Relaxed surfaces of Na3CN5 (Pm-3m)

Miller indices refer to the conventional cell with roughly a = 7.1 Å. A slab's termination, or an adsorbate's site, needn't be the most stable one. Unless it was free, the lattice is the bulk crystal's, which may come from another functional.

A (211) slab (12 C, 60 N and 36 Na atoms), relaxed in r2SCAN with the first 54 atoms held:
108
Lattice="10.1377 0 0 0 12.4161 0 0 0 27.5306" pbc="T T F"
N 0 0.68 11.298
N 3.367 4.819 11.319
N 6.77 4.819 11.319
N 0 6.918 11.341
N 3.404 11.057 11.297
N 6.733 11.057 11.297
Na 2.619 1 11.751
Na 7.518 1 11.751
N 2.534 4.139 11.8
N 7.603 4.139 11.8
Na 2.45 7.277 11.849
Na 7.688 7.277 11.849
C 2.534 10.347 11.8
C 7.603 10.347 11.8
N 5.069 1.359 12.258
N 1.702 3.459 12.281
N 8.436 3.459 12.281
N 5.069 7.597 12.301
N 1.664 9.636 12.302
N 8.473 9.636 12.302
Na 5.069 11.416 13.165
C 5.069 2.069 13.263
Na 0 5.277 13.263
Na 0 8.277 13.263
N 5.069 8.277 13.263
Na 0 11.277 13.263
Na 5.069 5.139 13.361
N 1.702 0.68 14.245
N 8.436 0.68 14.245
N 1.664 6.918 14.224
N 8.473 6.918 14.224
N 5.069 8.957 14.225
N 5.069 2.78 14.268
N 2.534 0 14.726
N 7.603 0 14.726
C 2.534 6.208 14.726
C 7.603 6.208 14.726
Na 2.45 9.277 14.677
Na 7.688 9.277 14.677
Na 2.619 3.139 14.775
Na 7.518 3.139 14.775
N 0 3.459 15.228
N 3.404 5.498 15.229
N 6.733 5.498 15.229
N 0 9.636 15.185
N 3.367 11.736 15.207
N 6.77 11.736 15.207
Na 0 7.277 16.091
Na 5.069 1.139 16.19
N 0 4.139 16.19
Na 5.069 4.139 16.19
Na 5.069 7.139 16.19
C 0 10.347 16.19
Na 0 1 16.288
Na 0 4.313 7.46
Na 0 1.475 7.595
N 1.679 3.003 8.374
N 8.459 3.003 8.374
N 1.829 9.364 8.626
N 8.309 9.364 8.626
C 2.471 2.2 8.883
C 7.666 2.2 8.883
N 2.494 8.481 9.011
N 7.644 8.481 9.011
Na 2.398 5.295 9.111
Na 7.74 5.295 9.111
Na 2.402 11.583 9.146
Na 7.736 11.583 9.146
N 0 12.103 9.16
N 0 5.574 9.279
N 3.234 1.4 9.423
N 6.904 1.4 9.423
N 3.168 7.598 9.415
N 6.97 7.598 9.415
N 0 0.189 10.235
C 0 6.263 10.304
Na 5.069 0.089 10.371
Na 5.069 2.895 10.411
Na 0 3.263 10.36
Na 0 9.22 10.477
Na 5.069 9.152 10.529
N 3.254 8.984 17.028
N 6.884 8.984 17.028
N 3.364 2.755 17.084
N 6.774 2.755 17.084
N 0 4.82 17.138
N 0 11.041 17.198
N 2.515 8.142 17.433
N 7.623 8.142 17.433
C 2.572 1.91 17.529
C 7.565 1.91 17.529
Na 2.531 11.303 17.532
Na 7.607 11.303 17.532
Na 2.637 5.04 17.663
Na 7.501 5.04 17.663
N 1.794 7.314 17.806
N 8.344 7.314 17.806
N 1.795 1.062 17.934
N 8.342 1.062 17.934
N 5.069 5.439 18.192
N 5.069 11.809 18.275
Na 5.069 9.47 18.631
Na 5.069 3.172 18.863
C 5.069 6.464 18.918
Na 0 0.215 18.997
N 5.069 0.237 19.123
N 5.069 7.468 19.592
N 5.069 1.063 19.934

A (211) slab (12 C, 60 N and 36 Na atoms), relaxed in r2SCAN:
108
Lattice="10.1377 0 0 0 12.4161 0 0 0 26.526" pbc="T T F"
N 9.669 3.151 6.256
N 2.559 9.14 6.827
N 9.724 4.052 6.879
Na 1.791 6.933 7.183
C 2.121 9.953 7.544
N 9.686 7.38 8.055
N 9.755 1.009 8.338
Na 4.343 8.518 8.265
Na 7.264 7.515 8.543
N 2.49 5.314 8.646
Na 4.723 4.743 8.831
Na 0.379 11.398 8.79
N 9.873 8.199 8.878
Na 5.588 11.443 9.024
C 9.858 1.95 9.089
Na 10.066 5.171 9.202
N 3.263 6.752 9.278
N 6.766 5.414 9.533
N 6.101 9.153 9.599
N 10.045 9.018 9.702
N 3.673 0.354 9.766
N 9.949 2.931 9.875
C 2.351 5.926 9.879
N 6.821 0.781 10.174
Na 2.165 3.258 10.295
Na 2.303 9.162 10.289
N 2.761 12.244 10.273
Na 7.592 3.107 10.355
C 7.617 5.748 10.367
N 4.792 9.511 10.402
N 7.665 0.135 10.668
N 4.656 3.238 10.793
N 1.841 11.711 10.794
Na 8.017 9.564 10.918
N 1.692 5.759 10.961
Na 5.209 7.13 10.99
N 8.482 6.078 11.175
N 8.505 11.899 11.17
C 5.028 10.189 11.444
N 4.916 3.965 11.684
Na 0.021 1.241 11.757
Na 5.017 0.965 11.88
Na 10.091 4.282 11.905
Na 0.178 7.244 12.052
N 5.241 10.845 12.435
N 5.17 4.687 12.574
N 1.934 8.936 12.669
N 1.65 2.803 12.782
N 8.362 2.947 12.856
Na 2.621 5.12 13.013
N 2.822 8.249 13.014
C 2.472 1.996 13.224
N 8.775 9.001 13.168
Na 2.407 11.315 13.228
C 7.541 2.142 13.302
Na 7.476 5.24 13.298
N 3.706 7.554 13.358
N 7.891 8.305 13.512
Na 7.69 11.434 13.513
N 3.293 1.192 13.67
N 6.719 1.336 13.744
N 7.003 7.619 13.857
N 0.101 11.868 13.952
N 0.172 5.71 14.091
Na 5.247 9.311 14.474
Na 10.086 3.173 14.646
Na 5.022 12.273 14.621
N 9.985 0.174 14.842
Na 5.09 2.898 14.769
C 10.097 6.366 15.082
N 3.436 4.655 15.356
N 3.413 10.477 15.351
Na 0.14 9.425 15.536
Na 2.948 6.99 15.608
N 6.76 10.796 15.565
N 9.725 0.901 15.733
N 6.91 4.844 15.732
N 2.596 4.004 15.858
N 9.861 7.043 16.124
Na 7.234 0.881 16.231
Na 2.523 1.031 16.171
Na 7.372 7.393 16.237
C 2.549 10.806 16.159
N 7.83 4.311 16.253
N 1.752 3.357 16.352
C 7.42 10.629 16.647
N 4.88 1.208 16.651
N 8.742 3.784 16.76
N 4.976 7.537 16.824
N 1.032 7.401 16.927
N 1.698 11.141 16.993
N 8.331 9.803 17.248
Na 4.997 11.383 17.324
C 4.789 2.189 17.437
Na 0.52 5.112 17.502
N 4.804 8.356 17.648
Na 5.448 5.157 17.736
Na 9.792 11.812 17.695
N 7.559 11.241 17.88
Na 2.195 9.04 17.983
N 4.686 3.129 18.188
Na 9.412 8.036 18.261
N 4.617 9.175 18.471
C 7.19 6.602 18.982
Na 6.86 9.622 19.343
N 4.656 0.086 19.647
N 7.628 7.415 19.699
N 4.6 0.988 20.27

A (100) slab (6 C, 30 N and 18 Na atoms), relaxed in r2SCAN with the first 22 atoms held:
54
Lattice="7.1684 0 0 0 7.1684 0 0 0 29.1569" pbc="T T F"
C 0 0 12.726
N 3.584 0 12.726
N 3.584 1.178 12.726
N 0 3.584 12.726
N 1.178 3.584 12.726
N 5.991 3.584 12.726
N 3.584 5.991 12.726
N 0 0 13.957
Na 1.732 1.732 14.578
Na 5.436 1.732 14.578
Na 1.732 5.436 14.578
Na 5.436 5.436 14.578
N 3.584 3.584 15.133
Na 0 0 16.311
N 2.354 0 16.311
C 3.584 0 16.311
N 4.815 0 16.311
N 0 2.354 16.311
C 0 3.584 16.311
N 3.584 3.584 16.311
N 0 4.815 16.311
N 3.584 3.584 17.488
N 3.584 3.584 7.705
Na 5.27 1.898 7.791
Na 1.898 5.27 7.791
N 3.584 3.584 8.885
Na 0 0 9.201
C 3.584 0 9.18
N 4.808 0.128 9.194
N 7.04 2.36 9.194
C 0 3.584 9.18
N 0.128 4.808 9.194
N 2.36 7.04 9.194
N 3.584 3.584 10.063
Na 1.737 1.737 10.751
Na 5.432 5.432 10.751
Na 5.423 1.745 10.969
Na 1.745 5.423 10.969
N 0 0 11.498
Na 1.719 1.719 17.958
Na 5.45 5.45 17.958
Na 5.437 1.731 18.105
Na 1.731 5.437 18.105
N 0 0 18.809
N 3.424 1.165 19.746
N 1.165 3.424 19.746
N 6.004 3.745 19.746
N 3.745 6.004 19.746
N 3.584 0 19.752
N 0 3.584 19.752
C 0 0 20.05
Na 1.628 1.628 21.233
Na 5.54 5.54 21.233
N 0 0 21.284

A (110) slab (9 C, 45 N and 27 Na atoms), relaxed in r2SCAN with the first 27 atoms held:
81
Lattice="7.1684 0 0 0 10.1377 0 0 0 28.3621" pbc="T T F"
N 3.584 1.702 12.516
N 0 3.404 12.479
N 0 6.733 12.479
N 3.584 8.436 12.516
C 0 2.534 13.349
N 3.584 2.534 13.349
Na 1.732 5.069 13.264
Na 5.436 5.069 13.264
C 0 7.603 13.349
N 3.584 7.603 13.349
Na 1.732 0 13.434
Na 5.436 0 13.434
N 0 1.664 14.219
N 3.584 3.367 14.182
N 3.584 6.77 14.182
N 0 8.473 14.219
Na 0 0 15.883
N 2.354 0 15.883
C 3.584 0 15.883
N 4.815 0 15.883
Na 1.732 2.45 15.883
Na 5.436 2.45 15.883
N 0 5.069 15.883
N 1.178 5.069 15.883
N 5.991 5.069 15.883
Na 1.732 7.688 15.883
Na 5.436 7.688 15.883
N 0 1.495 7.671
N 3.584 3.583 7.658
N 3.584 6.555 7.658
N 0 8.643 7.671
Na 1.747 0 8.11
Na 5.422 0 8.11
N 3.584 2.622 8.315
Na 1.727 5.069 8.348
Na 5.441 5.069 8.348
N 3.584 7.516 8.315
C 0 2.478 8.383
C 0 7.659 8.383
N 3.584 1.649 9.001
N 3.584 8.489 9.001
N 0 3.47 9.135
N 0 6.668 9.135
Na 1.762 2.595 10.679
Na 5.407 2.595 10.679
Na 1.762 7.543 10.679
Na 5.407 7.543 10.679
Na 0 5.069 10.803
N 2.354 5.069 10.902
C 3.584 5.069 10.899
N 4.815 5.069 10.902
N 0 0 10.961
N 1.177 0 10.963
N 5.991 0 10.963
N 0 1.687 17.638
N 3.584 3.388 17.638
N 3.584 6.75 17.638
N 0 8.45 17.638
Na 1.75 0 18.271
Na 5.419 0 18.271
C 0 2.508 18.545
N 3.584 2.545 18.451
Na 1.721 5.069 18.454
Na 5.447 5.069 18.454
C 0 7.629 18.545
N 3.584 7.593 18.451
N 3.584 1.698 19.28
N 3.584 8.439 19.28
N 0 3.343 19.462
N 0 6.795 19.462
N 0 0 20.802
N 1.179 0 20.802
N 5.99 0 20.802
Na 1.845 2.567 20.805
Na 5.323 2.567 20.805
Na 1.845 7.571 20.805
Na 5.323 7.571 20.805
N 2.349 5.069 20.89
C 3.584 5.069 20.91
N 4.819 5.069 20.89
Na 0 5.069 21.003

A (321) slab (18 C, 90 N and 54 Na atoms), relaxed in r2SCAN with the first 70 atoms held:
162
Lattice="12.4161 0 0 4.1387 15.4856 0 0 0 28.2595" pbc="T T F"
N 6.918 2.608 11.871
N 13.096 2.568 11.885
N 3.459 12.894 11.871
N 9.636 12.927 11.899
Na 11.416 9.42 12.103
Na 3.139 1.567 12.232
C 6.208 1.659 12.2
N 12.416 1.659 12.2
Na 9.277 1.752 12.168
N 8.277 9.402 12.2
C 14.485 9.402 12.2
Na 5.139 9.383 12.296
N 5.498 0.71 12.528
N 11.736 0.751 12.514
N 6.918 5.877 12.5
N 13.096 5.91 12.528
N 9.636 4.061 13.129
Na 9.277 6.563 13.093
N 8.957 9.22 13.144
N 3.459 4.053 13.171
C 6.208 6.637 13.158
N 12.416 6.637 13.158
Na 3.139 6.711 13.222
N 2.78 9.212 13.186
Na 5.277 14.379 13.158
Na 8.277 14.379 13.158
Na 11.277 14.379 13.158
N 5.498 7.396 13.815
N 11.736 7.364 13.787
N 13.096 12.523 13.801
N 6.918 12.563 13.787
Na 7.277 3.89 14.019
N 4.139 3.871 14.115
C 10.347 3.871 14.115
Na 3.139 11.522 14.148
C 6.208 11.614 14.115
N 12.416 11.614 14.115
Na 9.277 11.707 14.083
Na 13.416 3.853 14.212
N 2.78 0.347 14.416
N 8.957 0.379 14.444
N 5.498 10.665 14.444
N 11.736 10.706 14.43
Na 5.139 1.032 15.009
N 9.636 14.016 15.045
C 2.069 1.106 15.073
N 8.277 1.106 15.073
Na 11.416 1.18 15.138
N 4.819 3.69 15.06
N 11.057 3.682 15.102
Na 4.139 8.849 15.073
Na 7.139 8.849 15.073
Na 13.555 8.849 15.073
N 15.875 14.008 15.087
N 7.597 1.833 15.703
N 1.359 1.866 15.731
N 2.78 7.033 15.702
N 8.957 6.992 15.717
Na 7.277 13.845 15.935
C 2.069 6.084 16.031
N 8.277 6.084 16.031
Na 5.139 6.176 15.999
N 4.139 13.826 16.031
C 10.347 13.826 16.031
Na 11.416 5.991 16.063
Na 13.416 13.808 16.128
N 7.597 5.175 16.346
N 2.78 10.302 16.332
N 13.775 5.134 16.36
N 8.957 10.334 16.36
Na 4.289 15.477 7.397
Na 13.904 15.46 7.52
N 15.418 13.622 8.125
N 9.376 13.437 8.276
C 14.657 12.698 8.427
N 8.527 12.675 8.53
Na 5.382 12.842 8.592
Na 11.661 12.83 8.567
N 11.284 1.445 8.698
N 13.895 11.788 8.769
N 7.676 11.898 8.804
N 5.234 1.563 8.956
N 5.625 15.161 9.139
N 12.116 15.166 9.08
C 10.481 2.14 9.335
Na 12.454 10.025 9.38
Na 1.165 2.045 9.505
Na 7.46 2.043 9.55
N 4.354 2.149 9.457
Na 9.321 10.039 9.595
Na 3.133 10.132 9.596
N 11.083 8.228 9.922
N 3.474 2.74 9.98
N 9.683 2.801 9.997
N 4.825 8.18 10.048
N 12.618 14.939 10.129
C 6.278 14.946 10.162
N 4.084 7.307 10.339
C 10.312 7.319 10.261
Na 15.696 14.966 10.266
Na 9.217 14.928 10.397
N 11.05 11.475 10.491
N 3.347 6.443 10.638
N 9.546 6.434 10.639
Na 7.252 7.282 10.595
Na 13.333 7.267 10.558
N 4.867 11.491 10.608
N 13.795 9.571 11.177
N 4.16 12.198 11.243
C 10.336 12.209 11.196
N 6.904 14.726 11.195
N 13.118 14.715 11.164
Na 8.361 4.43 11.28
Na 11.153 4.395 11.33
N 7.589 9.592 11.25
Na 13.427 12.136 11.348
Na 7.269 12.258 11.421
Na 5.047 4.341 11.469
N 8.128 11.061 16.81
N 5.487 8.472 16.89
N 11.753 8.496 16.943
Na 11.253 11.036 16.883
C 14.317 10.999 16.863
Na 5.047 10.95 17.002
N 4.819 13.646 16.962
N 11.039 13.623 17.019
Na 12.4 3.296 17.05
Na 2.949 3.275 17.174
N 7.311 11.769 17.234
Na 9.316 3.311 17.289
N 13.438 11.683 17.358
N 4.887 1.389 17.459
N 11.04 1.45 17.587
N 4.033 0.601 17.716
C 10.223 0.554 17.841
N 12.51 8.232 17.825
Na 3.167 8.313 17.823
C 6.317 8.463 17.824
Na 7.201 0.501 17.855
N 7.328 15.321 17.942
Na 0.89 0.614 18.012
Na 9.33 8.338 17.966
N 13.539 15.167 18.063
N 11.094 4.764 18.273
N 5.182 5.171 18.387
N 13.254 7.964 18.677
N 7.132 8.465 18.724
C 10.295 5.58 18.769
N 4.218 5.715 18.816
Na 12.641 13.243 18.787
Na 13.394 5.449 18.912
N 1.275 2.881 19.031
N 7.805 2.518 19.164
N 3.27 6.261 19.214
N 9.508 6.382 19.228
Na 5.535 2.971 19.309
Na 7.252 6.271 19.398
C 2.375 2.833 19.63
Na 11.469 2.782 19.714
N 8.633 2.396 20.014
N 3.47 2.798 20.14
N 9.449 2.282 20.828

A (321) slab (18 C, 90 N and 54 Na atoms), relaxed in r2SCAN with the first 70 atoms held:
162
Lattice="12.4161 0 0 4.1387 15.4856 0 0 0 28.2595" pbc="T T F"
N 6.918 2.608 11.871
N 13.096 2.568 11.885
N 3.459 12.894 11.871
N 9.636 12.927 11.899
Na 11.416 9.42 12.103
Na 3.139 1.567 12.232
C 6.208 1.659 12.2
N 12.416 1.659 12.2
Na 9.277 1.752 12.168
N 8.277 9.402 12.2
C 14.485 9.402 12.2
Na 5.139 9.383 12.296
N 5.498 0.71 12.528
N 11.736 0.751 12.514
N 6.918 5.877 12.5
N 13.096 5.91 12.528
N 9.636 4.061 13.129
Na 9.277 6.563 13.093
N 8.957 9.22 13.144
N 3.459 4.053 13.171
C 6.208 6.637 13.158
N 12.416 6.637 13.158
Na 3.139 6.711 13.222
N 2.78 9.212 13.186
Na 5.277 14.379 13.158
Na 8.277 14.379 13.158
Na 11.277 14.379 13.158
N 5.498 7.396 13.815
N 11.736 7.364 13.787
N 13.096 12.523 13.801
N 6.918 12.563 13.787
Na 7.277 3.89 14.019
N 4.139 3.871 14.115
C 10.347 3.871 14.115
Na 3.139 11.522 14.148
C 6.208 11.614 14.115
N 12.416 11.614 14.115
Na 9.277 11.707 14.083
Na 13.416 3.853 14.212
N 2.78 0.347 14.416
N 8.957 0.379 14.444
N 5.498 10.665 14.444
N 11.736 10.706 14.43
Na 5.139 1.032 15.009
N 9.636 14.016 15.045
C 2.069 1.106 15.073
N 8.277 1.106 15.073
Na 11.416 1.18 15.138
N 4.819 3.69 15.06
N 11.057 3.682 15.102
Na 4.139 8.849 15.073
Na 7.139 8.849 15.073
Na 13.555 8.849 15.073
N 15.875 14.008 15.087
N 7.597 1.833 15.703
N 1.359 1.866 15.731
N 2.78 7.033 15.702
N 8.957 6.992 15.717
Na 7.277 13.845 15.935
C 2.069 6.084 16.031
N 8.277 6.084 16.031
Na 5.139 6.176 15.999
N 4.139 13.826 16.031
C 10.347 13.826 16.031
Na 11.416 5.991 16.063
Na 13.416 13.808 16.128
N 7.597 5.175 16.346
N 2.78 10.302 16.332
N 13.775 5.134 16.36
N 8.957 10.334 16.36
Na 4.285 15.475 7.395
Na 13.907 15.462 7.506
N 15.421 13.618 8.138
N 9.376 13.436 8.276
C 14.658 12.694 8.433
N 8.527 12.674 8.529
Na 5.38 12.842 8.591
Na 11.665 12.835 8.561
N 11.286 1.443 8.708
N 13.894 11.782 8.768
N 7.677 11.895 8.803
N 5.235 1.567 8.957
N 5.626 15.16 9.138
N 12.119 15.168 9.079
C 10.483 2.141 9.341
Na 12.454 10.026 9.38
Na 1.165 2.042 9.504
Na 7.464 2.041 9.545
N 4.354 2.152 9.458
Na 9.321 10.041 9.594
Na 3.133 10.136 9.597
N 11.085 8.228 9.92
N 3.474 2.742 9.981
N 9.684 2.804 10
N 4.827 8.179 10.045
N 12.62 14.941 10.129
C 6.279 14.946 10.161
N 4.082 7.308 10.336
C 10.311 7.32 10.26
Na 15.696 14.966 10.264
Na 9.218 14.929 10.396
N 11.05 11.476 10.49
N 3.342 6.447 10.635
N 9.544 6.437 10.638
Na 7.252 7.282 10.597
Na 13.332 7.269 10.559
N 4.869 11.489 10.612
N 13.795 9.57 11.177
N 4.161 12.197 11.245
C 10.337 12.21 11.196
N 6.905 14.728 11.195
N 13.118 14.715 11.165
Na 8.362 4.429 11.279
Na 11.155 4.39 11.329
N 7.589 9.592 11.251
Na 13.427 12.14 11.345
Na 7.269 12.262 11.419
Na 5.05 4.336 11.47
N 8.128 11.061 16.811
N 5.485 8.47 16.891
N 11.751 8.495 16.948
Na 11.254 11.035 16.883
C 14.317 11 16.863
Na 5.047 10.951 17
N 4.819 13.646 16.962
N 11.039 13.624 17.019
Na 12.41 3.294 17.05
Na 2.966 3.285 17.168
N 7.311 11.767 17.236
Na 9.329 3.309 17.286
N 13.439 11.684 17.358
N 4.882 1.392 17.467
N 11.052 1.447 17.595
N 4.033 0.597 17.721
C 10.229 0.555 17.844
N 12.509 8.231 17.829
Na 3.166 8.317 17.825
C 6.311 8.453 17.829
Na 7.201 0.509 17.852
N 7.335 15.309 17.945
Na 0.902 0.616 18.006
Na 9.323 8.334 17.973
N 13.539 15.172 18.061
N 11.108 4.757 18.278
N 5.124 5.118 18.351
N 13.256 7.964 18.679
N 7.121 8.446 18.733
C 10.295 5.567 18.761
N 4.189 5.694 18.804
Na 12.642 13.247 18.785
Na 13.394 5.448 18.915
N 1.306 2.887 19.025
N 7.797 2.535 19.162
N 3.27 6.269 19.227
N 9.494 6.362 19.207
Na 5.519 2.947 19.344
Na 7.239 6.224 19.338
C 2.388 2.82 19.655
Na 11.489 2.783 19.714
N 8.632 2.417 20.006
N 3.464 2.765 20.204
N 9.454 2.307 20.815
